Relaxed point defects in Sb2O5 (C2/c)

Each is one defect in a periodic cell, named by the atoms that it adds and removes. Nearby atoms may have rearranged, and its site needn't be the most stable one. Unless it was free, the lattice is the bulk crystal's, which may come from another functional.

One O vacancy (O49Sb20, charge +2), loosely relaxed in r2SCAN:
69
Lattice="7.649 2.4033 -5.2794 -6.3487 7.21 -0.0094 5.0484 7.21 5.2981" pbc="T T T"
Sb 5.617 3.633 -4.095
O 0.984 9.976 -3.99
Sb 2.669 6.036 -3.832
Sb 2.693 10.841 -3.83
O 4.575 1.998 -3.286
O 4.59 6.828 -3.296
O 2.015 7.625 -2.965
O 8.289 5.148 -2.831
O -0.723 6.789 -2.394
O 5.637 9.189 -2.364
O 5.618 4.376 -2.345
O 3.046 5.203 -1.995
O 9.449 7.71 -2.035
O 3.055 10.007 -1.999
Sb 4.93 5.962 -1.496
Sb -1.365 8.369 -1.481
Sb 4.961 10.768 -1.501
O 0.34 9.274 -1.359
O 0.353 4.458 -1.315
Sb 8.475 6.206 -1.291
O 6.684 11.622 -1.347
Sb 2.058 3.572 -1.167
O 6.674 6.776 -1.24
Sb 2.046 8.392 -1.232
Sb 8.371 10.708 -1.088
O 3.926 2.78 -0.637
O -2.386 5.177 -0.649
O 3.916 7.614 -0.648
O 10.296 9.99 -0.621
O 3.747 12.312 -0.612
O 1.339 2.034 -0.255
O 1.342 6.856 -0.322
O 7.733 9.105 -0.261
O 7.715 14.002 -0.282
O 5.059 5.203 0.246
O 4.895 14.792 0.214
O -1.358 2.822 0.325
O -1.34 7.622 0.269
O 4.998 10.053 0.264
O 2.426 4.476 0.645
O -3.909 6.832 0.64
O 2.397 9.344 0.609
O 2.34 13.946 0.643
O 8.741 11.592 0.704
Sb -2.056 10.898 1.145
Sb -2.021 6.049 1.163
Sb 4.339 8.483 1.159
O -0.304 10.019 1.189
Sb 4.278 13.236 1.169
O 6.017 7.581 1.341
O 5.997 12.384 1.282
O -0.281 5.223 1.381
Sb 1.41 6.146 1.422
Sb 7.723 8.437 1.526
Sb 1.385 10.677 1.735
O 3.317 6.859 1.962
O -3.081 9.261 1.991
O 3.239 11.593 2.038
O 0.781 7.712 2.373
O 7.046 10.013 2.393
O 0.686 12.355 2.352
O 4.299 9.196 2.923
O -2.056 11.598 2.914
O 1.775 14.765 3.299
O 1.774 9.949 3.471
Sb 3.719 6.022 3.805
Sb 3.722 10.765 3.88
O 5.434 6.843 3.962
Sb 0.78 13.159 4.129

One O vacancy (O49Sb20, charge +1, atomic moments summing to 0.8 μB), loosely relaxed in r2SCAN:
69
Lattice="7.649 2.4033 -5.2794 -6.3487 7.21 -0.0094 5.0484 7.21 5.2981" pbc="T T T"
Sb 5.611 3.644 -4.123
O 0.971 9.979 -3.972
Sb 2.689 6.046 -3.826
Sb 2.686 10.83 -3.808
O 4.583 2.025 -3.294
O 4.601 6.817 -3.296
O 2.03 7.628 -2.943
O 8.283 5.136 -2.813
O 5.623 4.374 -2.365
O -0.695 6.838 -2.383
O 5.63 9.184 -2.374
O 3.056 5.187 -1.997
O 9.437 7.673 -2.02
O 3.051 9.995 -1.979
Sb 4.941 5.943 -1.486
Sb -1.371 8.397 -1.473
Sb 4.957 10.754 -1.491
O 0.33 4.434 -1.312
O 0.351 9.27 -1.29
O 6.664 11.629 -1.328
Sb 2.036 3.566 -1.162
Sb 8.479 6.161 -1.248
O 6.683 6.764 -1.234
Sb 2.054 8.359 -1.192
Sb 8.383 10.77 -1.149
O -2.4 5.186 -0.652
O 3.952 7.557 -0.661
O 10.297 10.008 -0.652
O 3.915 2.782 -0.637
O 3.781 12.321 -0.601
O 1.354 6.793 -0.325
O 7.754 9.168 -0.266
O 7.715 14.023 -0.263
O 1.342 2.026 -0.233
O 5.086 5.151 0.245
O 4.9 14.809 0.234
O -1.374 2.822 0.276
O -1.353 7.616 0.265
O 5.006 10.03 0.262
O 2.45 9.201 0.614
O 2.424 4.456 0.653
O -3.916 6.836 0.651
O 8.755 11.625 0.663
O 2.358 13.977 0.656
Sb -2.017 6.04 1.154
Sb 4.324 8.462 1.153
Sb -2.065 10.872 1.168
Sb 4.3 13.249 1.194
O 6.026 7.593 1.336
O -0.379 9.96 1.33
O 6.019 12.401 1.3
O -0.289 5.199 1.375
Sb 1.408 6.113 1.434
Sb 7.73 8.462 1.508
Sb 1.351 10.825 1.518
O 3.315 6.826 1.967
O -3.105 9.25 2.007
O 3.301 11.659 2.036
O 0.745 7.661 2.362
O 7.051 10.028 2.39
O 0.671 12.422 2.392
O 4.314 9.196 2.909
O -2.068 11.6 2.928
O 1.755 9.998 3.309
O 1.782 14.803 3.299
Sb 3.707 6.015 3.809
Sb 3.675 10.765 3.821
O 5.407 6.86 3.995
Sb 0.767 13.186 4.135

One Sb vacancy (O50Sb19, charge -5), loosely relaxed in r2SCAN:
69
Lattice="7.649 2.4033 -5.2794 -6.3487 7.21 -0.0094 5.0484 7.21 5.2981" pbc="T T T"
Sb 5.831 3.629 -4.11
O 0.984 9.846 -3.987
Sb 2.703 5.999 -3.785
O 4.556 1.995 -3.292
O 4.574 6.794 -3.264
O 8.422 5.252 -2.917
O 1.989 7.533 -2.877
O 5.602 4.392 -2.365
O -0.762 6.81 -2.431
O 5.647 9.187 -2.397
O 3.039 5.139 -1.964
O 9.443 7.684 -1.989
O 3.052 9.986 -1.851
Sb 4.842 10.759 -1.594
Sb -1.406 8.387 -1.497
O 0.331 4.492 -1.387
Sb 4.916 5.924 -1.445
O 0.308 9.228 -1.301
O 6.637 11.563 -1.278
Sb 8.34 5.917 -1.237
O 6.596 6.819 -1.225
Sb 2.072 8.469 -1.218
Sb 1.961 3.427 -1.115
Sb 8.376 10.782 -1.123
O -2.363 5.155 -0.71
O 10.282 10.046 -0.682
O 3.982 2.779 -0.647
O 3.937 7.559 -0.635
O 3.933 12.395 -0.642
O 1.27 1.984 -0.266
O 1.4 6.893 -0.256
O 7.762 9.169 -0.266
O 1.342 11.626 -0.194
O 7.721 13.97 -0.242
O -1.289 7.569 0.209
O 5.015 10.009 0.205
O 4.95 14.827 0.24
O -1.446 2.89 0.271
O 4.975 5.158 0.3
O 2.431 4.498 0.647
O -3.839 6.71 0.638
O 2.387 14.025 0.618
O 2.405 9.238 0.715
O 8.778 11.62 0.679
Sb -2.072 6.055 1.129
Sb 4.308 8.493 1.134
Sb 4.287 13.261 1.123
Sb -2.09 10.807 1.211
O -0.327 5.227 1.321
O 6.005 12.414 1.31
O 6.017 7.624 1.35
O -0.312 10.031 1.378
Sb 1.406 6.069 1.462
Sb 7.75 8.459 1.497
Sb 1.39 10.871 1.528
O 3.312 6.888 1.971
O -2.925 9.261 1.977
O 3.3 11.625 1.974
O 7.093 10.066 2.321
O 0.732 7.634 2.395
O 0.767 12.445 2.464
O 4.335 9.241 2.888
O -1.997 11.688 2.908
O 1.775 9.999 3.319
O 1.752 14.801 3.302
Sb 3.64 6.024 3.808
Sb 3.694 10.799 3.819
O 5.367 6.833 3.933
Sb 0.72 13.21 4.22

One Sb vacancy (O50Sb19, charge -4, atomic moments summing to 0.8 μB), loosely relaxed in r2SCAN:
69
Lattice="7.649 2.4033 -5.2794 -6.3487 7.21 -0.0094 5.0484 7.21 5.2981" pbc="T T T"
Sb 5.754 3.644 -4.108
O 1.003 9.945 -3.988
Sb 2.697 6.017 -3.779
O 4.565 2.008 -3.293
O 4.572 6.793 -3.263
O 8.36 5.157 -2.936
O 1.982 7.556 -2.884
O 5.585 4.386 -2.355
O -0.768 6.808 -2.43
O 5.654 9.186 -2.4
O 3.037 5.15 -1.959
O 9.438 7.648 -2.007
O 3.057 9.985 -1.854
Sb 4.847 10.752 -1.593
Sb -1.404 8.382 -1.492
O 0.337 4.465 -1.358
Sb 4.928 5.936 -1.442
Sb 8.358 5.909 -1.258
O 0.306 9.233 -1.321
O 6.632 11.574 -1.285
O 6.622 6.813 -1.245
Sb 2.074 8.474 -1.214
Sb 1.996 3.479 -1.106
Sb 8.366 10.79 -1.126
O -2.357 5.15 -0.711
O 10.276 10.036 -0.672
O 3.934 12.412 -0.656
O 3.949 2.775 -0.638
O 3.944 7.561 -0.633
O 1.267 1.955 -0.278
O 1.405 6.887 -0.266
O 7.752 9.183 -0.253
O 1.346 11.63 -0.209
O 7.722 13.954 -0.247
O -1.289 7.579 0.218
O 5.016 10.019 0.211
O -1.43 2.873 0.265
O 4.964 5.161 0.3
O 4.961 14.856 0.253
O -3.838 6.705 0.626
O 2.396 14.029 0.61
O 2.415 4.469 0.658
O 2.407 9.234 0.715
O 8.771 11.616 0.689
Sb -2.07 6.054 1.128
Sb 4.313 8.497 1.134
Sb 4.291 13.27 1.119
Sb -2.067 10.807 1.223
O -0.323 5.222 1.316
O 6.017 7.617 1.345
O 6.005 12.416 1.321
O -0.298 10.026 1.365
Sb 1.399 6.083 1.458
Sb 7.751 8.444 1.495
Sb 1.404 10.875 1.515
O 3.305 6.881 1.974
O -2.944 9.282 1.987
O 3.309 11.624 1.969
O 0.73 7.633 2.4
O 7.083 10.028 2.378
O 0.774 12.449 2.448
O 4.339 9.23 2.896
O -1.978 11.693 2.915
O 1.772 9.999 3.316
O 1.749 14.814 3.31
Sb 3.647 6.026 3.803
Sb 3.684 10.792 3.813
O 5.379 6.839 3.953
Sb 0.728 13.186 4.213

One interstitial O atom (O51Sb20, charge -2), loosely relaxed in r2SCAN:
71
Lattice="7.649 2.4033 -5.2794 -6.3487 7.21 -0.0094 5.0484 7.21 5.2981" pbc="T T T"
O 5.638 5.319 -5.014
Sb 5.556 3.621 -4.106
O 0.958 10.013 -4.01
Sb 2.642 10.964 -3.989
Sb 2.725 5.982 -3.778
O 4.594 2.013 -3.288
O 4.577 6.845 -3.214
O 8.408 5.216 -2.869
O 2.007 7.548 -2.907
O 5.744 4.432 -2.401
O -0.642 6.876 -2.382
O 5.66 9.189 -2.365
O 3.062 10.002 -2.067
O 3.11 5.124 -1.973
O 9.452 7.557 -1.977
O 0.435 4.602 -1.6
Sb 4.972 5.916 -1.45
Sb 4.945 10.764 -1.499
Sb -1.383 8.401 -1.44
O 6.701 6.785 -1.306
O 0.372 9.211 -1.331
O 6.679 11.589 -1.337
Sb 2.082 8.373 -1.197
Sb 8.398 10.766 -1.157
Sb 1.948 3.436 -1.065
Sb 8.421 5.933 -1.118
O 4.26 2.982 -0.753
O -2.304 5.225 -0.672
O 3.965 7.579 -0.65
O 10.308 9.969 -0.638
O 3.946 12.377 -0.608
O 7.761 9.149 -0.269
O 1.424 6.818 -0.236
O -3.894 8.906 -0.219
O 1.401 11.591 -0.203
O 7.833 13.91 -0.248
O 0.36 2.672 -0.134
O 5.005 9.998 0.249
O 5.003 5.26 0.334
O -1.37 7.634 0.301
O 4.988 14.799 0.271
O 2.462 9.22 0.638
O 2.458 4.399 0.667
O -3.951 6.668 0.709
O 2.439 14.021 0.666
O 8.599 11.44 0.77
Sb -2.041 6.034 1.171
Sb 4.323 8.44 1.158
Sb -1.961 10.824 1.159
O 6.05 12.396 1.219
Sb 4.332 13.233 1.223
O -0.305 5.169 1.258
O 6.035 7.576 1.328
O -0.246 9.983 1.353
Sb 1.423 6.012 1.485
Sb 7.758 8.424 1.492
Sb 1.475 10.825 1.549
O 3.312 6.818 2.013
O -3.019 9.296 2.059
O 3.339 11.61 2.067
O 0.728 7.554 2.395
O 0.742 12.386 2.409
O 7.036 9.917 2.464
O 4.311 9.163 2.909
O -1.956 11.624 2.9
O 1.867 14.674 3.211
O 1.794 9.922 3.297
Sb 3.708 5.953 3.825
O 5.445 6.795 4.03
Sb 3.895 10.729 3.971
Sb 0.819 13.114 4.16

One interstitial O atom (O51Sb20, charge -1, atomic moments summing to 0.9 μB), loosely relaxed in r2SCAN:
71
Lattice="7.649 2.4033 -5.2794 -6.3487 7.21 -0.0094 5.0484 7.21 5.2981" pbc="T T T"
Sb 5.599 3.624 -4.109
O 0.981 9.986 -3.973
Sb 2.682 10.901 -3.886
Sb 2.721 6.006 -3.78
O 4.607 2.017 -3.293
O 4.588 6.828 -3.234
O 2.019 7.57 -2.898
O 8.418 5.203 -2.847
O 5.71 4.404 -2.384
O -0.625 6.849 -2.392
O 5.67 9.193 -2.37
O 3.094 5.141 -1.972
O 9.445 7.578 -1.971
O 3.079 9.99 -2.026
O 0.371 4.538 -1.521
Sb 4.974 5.922 -1.458
Sb -1.36 8.38 -1.467
Sb 4.966 10.762 -1.491
O 6.695 6.795 -1.308
O 0.37 9.217 -1.31
O 6.69 11.606 -1.331
Sb 2.079 8.362 -1.175
Sb 1.973 3.48 -1.091
Sb 8.415 5.949 -1.115
Sb 8.405 10.767 -1.144
O 4.151 2.91 -0.716
O -2.34 5.216 -0.681
O 3.963 7.578 -0.645
O 10.323 9.993 -0.641
O 3.958 12.381 -0.624
O 2.23 1.611 -0.32
O 7.76 9.171 -0.252
O 1.41 6.803 -0.237
O 1.392 11.595 -0.225
O 7.803 13.936 -0.248
O 0.443 2.579 -0.04
O -1.766 2.938 0.3
O 5.004 5.245 0.318
O -1.397 7.624 0.279
O 5.008 10.005 0.258
O 5.002 14.815 0.266
O 2.449 4.39 0.665
O -3.939 6.67 0.724
O 2.455 9.222 0.652
O 8.692 11.521 0.728
O 2.448 14.029 0.66
Sb -2.03 6.023 1.169
Sb 4.334 8.442 1.16
Sb -1.973 10.831 1.154
Sb 4.345 13.248 1.193
O -0.296 5.17 1.283
O 6.045 7.582 1.335
O -0.267 9.971 1.346
O 6.055 12.386 1.258
Sb 1.42 6.028 1.496
Sb 7.766 8.434 1.502
Sb 1.44 10.836 1.518
O 3.318 6.818 2.005
O -3.029 9.252 2.013
O 3.314 11.628 2.018
O 0.749 7.591 2.395
O 7.062 9.957 2.446
O 0.726 12.387 2.409
O 4.341 9.179 2.915
O -1.988 11.599 2.901
O 1.883 14.673 3.207
O 1.805 9.959 3.302
Sb 3.705 5.954 3.814
Sb 3.753 10.762 3.85
O 5.429 6.807 4.009
Sb 0.796 13.134 4.157

One interstitial Sb atom (O50Sb21, charge +5), loosely relaxed in r2SCAN:
71
Lattice="7.649 2.4033 -5.2794 -6.3487 7.21 -0.0094 5.0484 7.21 5.2981" pbc="T T T"
Sb 5.525 3.536 -4.058
O 0.963 10.035 -4.044
Sb 2.715 6.117 -3.862
Sb 2.758 10.56 -3.738
O 4.643 6.826 -3.32
O 4.539 1.994 -3.234
O 2.102 7.706 -2.952
O 8.354 5.103 -2.866
O 5.672 4.446 -2.405
O -0.696 6.696 -2.355
O 5.603 9.192 -2.359
O 3.093 5.247 -2.025
O 9.435 7.613 -2.009
O 3.066 9.982 -1.905
Sb -1.355 8.267 -1.481
Sb 4.997 10.793 -1.45
Sb 2.28 3.584 -1.37
Sb 4.989 5.994 -1.443
O 6.719 6.839 -1.387
O 0.326 9.194 -1.366
O 6.671 11.698 -1.288
Sb 2.04 8.333 -1.152
O 0.336 4.249 -1.12
Sb 8.423 6.019 -1.059
Sb 8.36 10.808 -1.096
O -2.383 5.17 -0.69
O 3.939 12.439 -0.67
O 3.923 2.737 -0.634
O 3.943 7.592 -0.641
O 10.297 10.03 -0.617
O 1.325 11.616 -0.355
O 1.356 6.756 -0.263
O 7.74 9.19 -0.264
O 7.726 13.993 -0.333
O 1.338 2.128 -0.077
O -1.4 2.846 0.233
O 4.775 5.197 0.272
O -1.345 7.583 0.297
O 4.995 10.084 0.303
O 5.022 14.868 0.325
O -3.934 6.768 0.571
O 2.198 4.402 0.668
O 2.405 9.188 0.661
O 8.799 11.663 0.685
O 2.461 14.05 0.691
Sb 0.298 3.58 0.768
Sb -2.124 6.079 1.172
Sb 4.367 8.491 1.152
Sb -2.023 10.794 1.206
Sb 4.379 13.258 1.153
O 6.029 7.541 1.283
O -0.342 9.919 1.252
O -0.263 5.288 1.411
Sb 1.344 10.812 1.368
O 6.078 12.393 1.427
Sb 7.736 8.394 1.462
Sb 1.529 6.316 1.567
O 3.275 11.645 1.883
O -3.11 9.182 1.991
O 3.351 6.899 2.053
O 0.709 12.406 2.248
O 6.98 9.981 2.302
O 0.627 7.721 2.406
O 4.356 9.236 2.924
O -2.023 11.595 2.918
O 1.724 10.015 3.253
O 1.746 14.798 3.311
Sb 3.517 10.794 3.626
Sb 3.716 5.972 3.858
O 5.419 6.854 3.966
Sb 0.741 13.123 3.995

One interstitial Sb atom (O50Sb21, charge +3), loosely relaxed in r2SCAN:
71
Lattice="7.649 2.4033 -5.2794 -6.3487 7.21 -0.0094 5.0484 7.21 5.2981" pbc="T T T"
Sb 5.537 3.529 -4.044
O 0.953 9.993 -4.013
Sb 2.742 6.128 -3.863
Sb 2.755 10.52 -3.718
O 4.679 6.824 -3.329
O 4.549 1.981 -3.237
O 2.135 7.713 -2.944
O 8.355 5.09 -2.849
O 5.668 4.42 -2.377
O -0.685 6.702 -2.339
O 5.623 9.185 -2.347
O 3.139 5.272 -2.056
O 9.457 7.61 -1.949
O 3.082 9.966 -1.871
Sb 2.303 3.556 -1.45
Sb -1.335 8.278 -1.461
Sb 5.005 5.988 -1.438
O 6.736 6.823 -1.356
Sb 5.013 10.778 -1.438
O 0.36 9.181 -1.341
O 6.697 11.67 -1.27
O 0.309 4.243 -1.125
Sb 2.066 8.314 -1.131
Sb 8.385 10.774 -1.096
Sb 8.447 6.007 -1.049
O -2.395 5.158 -0.677
O 3.965 12.413 -0.65
O 3.967 2.695 -0.631
O 3.964 7.586 -0.626
O 10.315 10.011 -0.611
O 1.388 6.742 -0.251
O 7.766 9.15 -0.288
O 1.342 11.61 -0.34
O 7.72 13.996 -0.335
O 1.375 2.096 -0.036
O -1.365 2.815 0.263
O 4.786 5.176 0.271
O -1.303 7.558 0.306
O 5.028 10.059 0.313
O 5.045 14.834 0.347
O -3.903 6.754 0.577
Sb 0.36 3.574 0.748
O 2.43 9.183 0.677
O 8.819 11.661 0.676
O 2.482 14.021 0.711
O 2.211 4.433 0.775
Sb -2.096 6.069 1.182
Sb 4.386 8.475 1.171
Sb -2.033 10.786 1.216
Sb 4.393 13.235 1.18
O 6.04 7.508 1.286
O -0.331 9.927 1.273
O -0.249 5.269 1.428
Sb 7.756 8.355 1.444
Sb 1.362 10.801 1.381
O 6.104 12.393 1.451
Sb 1.566 6.274 1.581
O 3.29 11.628 1.888
O -3.102 9.17 2.019
O 3.378 6.887 2.07
O 6.989 9.949 2.21
O 0.732 12.392 2.264
O 0.663 7.701 2.399
O 4.37 9.226 2.933
O -1.996 11.594 2.935
O 1.735 9.993 3.27
O 1.761 14.789 3.311
Sb 3.524 10.783 3.643
Sb 3.734 5.956 3.884
O 5.435 6.847 3.989
Sb 0.765 13.126 4.004

One interstitial Sb atom (O50Sb21, charge +1), loosely relaxed in r2SCAN:
71
Lattice="7.649 2.4033 -5.2794 -6.3487 7.21 -0.0094 5.0484 7.21 5.2981" pbc="T T T"
Sb 5.35 3.715 -4.194
O 0.493 9.802 -3.899
Sb 2.658 6.092 -3.832
Sb 2.124 10.663 -3.376
O 4.625 6.732 -3.323
O 2.142 7.704 -2.914
O 8.272 5.27 -2.796
O -0.692 6.751 -2.45
O 5.558 9.167 -2.46
O 5.524 4.322 -2.368
O 3.047 5.298 -1.978
O 9.43 7.623 -1.945
Sb -0.89 8.537 -1.746
O 3.177 9.996 -1.703
Sb 5.02 5.948 -1.481
Sb 4.995 10.728 -1.47
O 0.826 9.42 -1.387
O 6.654 11.66 -1.379
O 0.22 4.523 -1.329
O 6.667 6.892 -1.315
Sb 1.96 3.794 -1.198
Sb 8.326 10.744 -1.231
Sb 8.39 6.059 -1.074
Sb 2.295 8.274 -1.073
O -2.402 5.056 -0.718
O 10.201 10.044 -0.727
O 3.954 12.394 -0.686
O 4.054 7.535 -0.585
O 3.818 2.929 -0.535
O 1.379 2.169 -0.273
O 1.321 6.839 -0.265
O 7.653 9.212 -0.279
O 1.392 11.652 -0.272
O 7.662 13.906 -0.325
Sb -3.338 8.416 0.1
O -1.557 7.572 0.235
O -1.357 2.768 0.272
O 5.064 5.28 0.285
O 5.072 9.994 0.303
O 4.983 14.778 0.283
O -3.842 6.538 0.539
O 8.646 11.675 0.605
O 2.442 4.561 0.681
O 2.411 14.059 0.718
O 2.507 9.144 0.762
Sb -1.956 5.846 1.146
Sb 4.317 13.182 1.13
O -0.305 9.998 1.214
Sb -1.964 11.007 1.236
O -0.223 5.114 1.298
Sb 4.387 8.468 1.255
O 6.061 7.554 1.407
Sb 1.442 10.78 1.41
O 6.049 12.37 1.355
Sb 1.441 6.076 1.503
Sb 7.71 8.517 1.517
O 9.506 9.253 1.808
O -2.9 9.308 1.909
O 3.311 6.858 2.034
O 3.294 11.558 1.952
O 0.624 7.603 2.306
O 0.718 12.362 2.261
O 7.076 10.098 2.422
O 4.421 9.181 3.006
O -1.958 11.692 2.981
O 1.746 9.949 3.266
O 1.582 14.791 3.464
Sb 3.63 10.726 3.799
Sb 3.639 6.023 3.886
Sb 0.69 13.008 4.012
O 5.382 6.812 4.091

One interstitial Sb atom (O50Sb21, charge +4, atomic moments summing to 0.9 μB), loosely relaxed in r2SCAN:
71
Lattice="7.649 2.4033 -5.2794 -6.3487 7.21 -0.0094 5.0484 7.21 5.2981" pbc="T T T"
Sb 5.542 3.527 -4.046
O 0.971 10.015 -4.032
Sb 2.738 6.109 -3.855
Sb 2.767 10.539 -3.723
O 4.667 6.813 -3.315
O 4.554 1.98 -3.229
O 8.366 5.086 -2.852
O 2.133 7.702 -2.945
O 5.677 4.425 -2.385
O -0.68 6.69 -2.342
O 5.618 9.182 -2.349
O 3.118 5.245 -2.026
O 9.459 7.6 -1.981
O 3.085 9.968 -1.882
Sb -1.337 8.264 -1.467
Sb 2.303 3.562 -1.39
Sb 5.007 5.982 -1.432
O 6.736 6.824 -1.369
O 0.351 9.181 -1.354
Sb 5.014 10.779 -1.436
O 6.693 11.676 -1.275
O 0.347 4.235 -1.115
Sb 8.444 6.006 -1.052
Sb 2.062 8.319 -1.14
Sb 8.382 10.785 -1.092
O -2.375 5.155 -0.678
O 3.961 12.419 -0.654
O 3.951 2.715 -0.628
O 3.961 7.58 -0.628
O 10.313 10.012 -0.61
O 1.377 6.747 -0.255
O 7.762 9.165 -0.265
O 1.34 11.608 -0.34
O 7.733 13.985 -0.325
O 1.369 2.117 -0.06
O -1.376 2.823 0.249
O 4.788 5.183 0.281
O -1.32 7.568 0.305
O 5.026 10.063 0.316
O 5.043 14.846 0.342
O -3.909 6.755 0.578
O 2.215 4.405 0.707
O 2.428 9.178 0.672
O 8.817 11.653 0.687
O 2.483 14.03 0.705
Sb 0.329 3.569 0.773
Sb -2.1 6.067 1.181
Sb 4.388 8.475 1.166
Sb -2.015 10.783 1.219
Sb 4.397 13.24 1.169
O 6.047 7.518 1.292
O -0.327 9.913 1.264
O -0.246 5.276 1.424
Sb 1.361 10.798 1.379
O 6.099 12.384 1.447
Sb 7.756 8.37 1.463
Sb 1.558 6.287 1.576
O 3.293 11.628 1.89
O -3.094 9.17 2.01
O 3.374 6.887 2.064
O 6.996 9.959 2.278
O 0.732 12.391 2.262
O 0.655 7.7 2.41
O 4.374 9.223 2.933
O -1.996 11.59 2.933
O 1.741 9.998 3.264
O 1.763 14.785 3.318
Sb 3.533 10.78 3.64
Sb 3.735 5.959 3.875
O 5.437 6.843 3.984
Sb 0.761 13.113 4.007

O in place of one Sb atom (O51Sb19, charge +1, atomic moments summing to 1.7 μB), loosely relaxed in r2SCAN:
70
Lattice="7.649 2.4033 -5.2794 -6.3487 7.21 -0.0094 5.0484 7.21 5.2981" pbc="T T T"
O 2.165 10.816 -4.332
Sb 5.478 3.693 -4.129
O 1.098 10.061 -4.054
Sb 2.713 6.13 -3.842
O 4.584 2.064 -3.277
O 4.617 6.779 -3.309
O 8.565 5.33 -2.923
O 2.051 7.674 -2.916
O 5.725 4.398 -2.384
O -0.703 6.802 -2.359
O 5.37 9.193 -2.404
O 3.12 5.209 -2.031
O 9.444 7.642 -1.95
O 3.024 9.991 -1.851
Sb 4.996 5.979 -1.47
Sb -1.408 8.362 -1.467
Sb 4.901 10.849 -1.519
O 0.313 9.232 -1.375
O 6.712 6.823 -1.319
O 6.654 11.636 -1.321
Sb 2.147 3.708 -1.196
O 0.357 4.334 -1.213
Sb 8.354 10.79 -1.176
Sb 8.446 6.017 -1.102
Sb 2.016 8.349 -1.136
O -2.325 5.103 -0.728
O 3.82 2.726 -0.596
O 3.925 7.545 -0.637
O 10.277 10.027 -0.633
O 3.973 12.481 -0.621
O 1.364 6.753 -0.279
O 1.482 11.562 -0.326
O 7.713 13.933 -0.337
O 0.82 1.762 -0.177
O 7.72 9.226 -0.233
O 4.989 5.137 0.231
O 4.981 10.053 0.236
O -1.368 2.795 0.272
O -1.303 7.633 0.278
O 4.996 14.899 0.306
O -3.84 6.667 0.525
O 2.407 4.431 0.653
O 2.386 9.184 0.693
O 8.718 11.644 0.668
O 2.429 14.064 0.684
Sb -2.072 6.06 1.102
Sb 4.313 8.481 1.129
Sb -2.047 10.835 1.239
Sb 4.351 13.288 1.189
O 6.016 7.593 1.308
O -0.305 10.005 1.293
O -0.354 5.207 1.377
O 6.063 12.428 1.394
Sb 1.379 6.055 1.501
Sb 7.724 8.45 1.501
Sb 1.412 10.845 1.455
O 3.27 6.858 2
O 3.326 11.62 1.966
O -3.102 9.406 2.079
O 0.765 12.447 2.32
O 0.645 7.602 2.38
O 7.014 9.969 2.48
O 4.34 9.181 2.905
O -1.924 11.715 2.923
O 1.766 9.978 3.284
O 1.771 14.817 3.288
Sb 3.681 6.019 3.819
Sb 3.664 10.745 3.781
O 5.427 6.842 4
Sb 0.786 13.114 4.102

O in place of one Sb atom (O51Sb19, charge -1), loosely relaxed in r2SCAN:
70
Lattice="7.649 2.4033 -5.2794 -6.3487 7.21 -0.0094 5.0484 7.21 5.2981" pbc="T T T"
Sb 5.546 3.689 -4.126
O 8.592 3.909 -4.09
O 1.174 10.215 -3.949
Sb 2.686 6.077 -3.796
O 4.605 2.031 -3.3
O 4.591 6.773 -3.282
O 8.171 5.417 -3.069
O 2.001 7.625 -2.914
O 5.6 4.353 -2.354
O -0.737 6.78 -2.412
O 5.639 9.165 -2.408
O 3.063 5.173 -1.987
O 9.441 7.603 -2.009
O 3.034 10.023 -1.852
Sb 4.856 10.726 -1.591
Sb 4.966 5.959 -1.452
Sb -1.382 8.347 -1.489
O 0.317 9.237 -1.412
O 0.351 4.366 -1.278
O 6.693 6.802 -1.3
O 6.607 11.593 -1.318
Sb 8.423 5.924 -1.204
Sb 2.085 8.466 -1.198
Sb 8.325 10.795 -1.15
Sb 2.093 3.604 -1.13
O -2.338 5.127 -0.724
O 3.936 12.429 -0.674
O 3.854 2.719 -0.607
O 3.965 7.564 -0.644
O 10.291 10.015 -0.629
O 1.418 6.86 -0.288
O 1.354 11.621 -0.268
O 7.735 13.919 -0.288
O 7.743 9.2 -0.228
O 0.995 1.934 -0.107
O -1.28 7.605 0.243
O 5.012 10.023 0.221
O -1.43 2.826 0.259
O 4.957 5.136 0.261
O 4.991 14.875 0.279
O -3.831 6.692 0.57
O 2.423 14.034 0.627
O 2.407 4.431 0.662
O 2.407 9.214 0.71
O 8.717 11.61 0.691
Sb -2.061 6.055 1.111
Sb 4.323 8.488 1.138
Sb 4.318 13.267 1.131
Sb -2.035 10.796 1.239
O -0.317 5.22 1.293
O 6.019 7.583 1.327
O -0.282 9.996 1.304
O 6.024 12.404 1.354
Sb 1.393 6.089 1.456
Sb 7.744 8.411 1.495
Sb 1.415 10.861 1.476
O 3.295 6.858 1.986
O -3.026 9.327 2.015
O 3.32 11.607 1.955
O 0.718 7.62 2.4
O 0.774 12.443 2.384
O 7.033 9.932 2.493
O 4.343 9.191 2.917
O -1.93 11.69 2.917
O 1.764 9.986 3.301
O 1.776 14.805 3.296
Sb 3.673 6.002 3.8
Sb 3.659 10.76 3.79
O 5.4 6.829 4.018
Sb 0.757 13.132 4.161
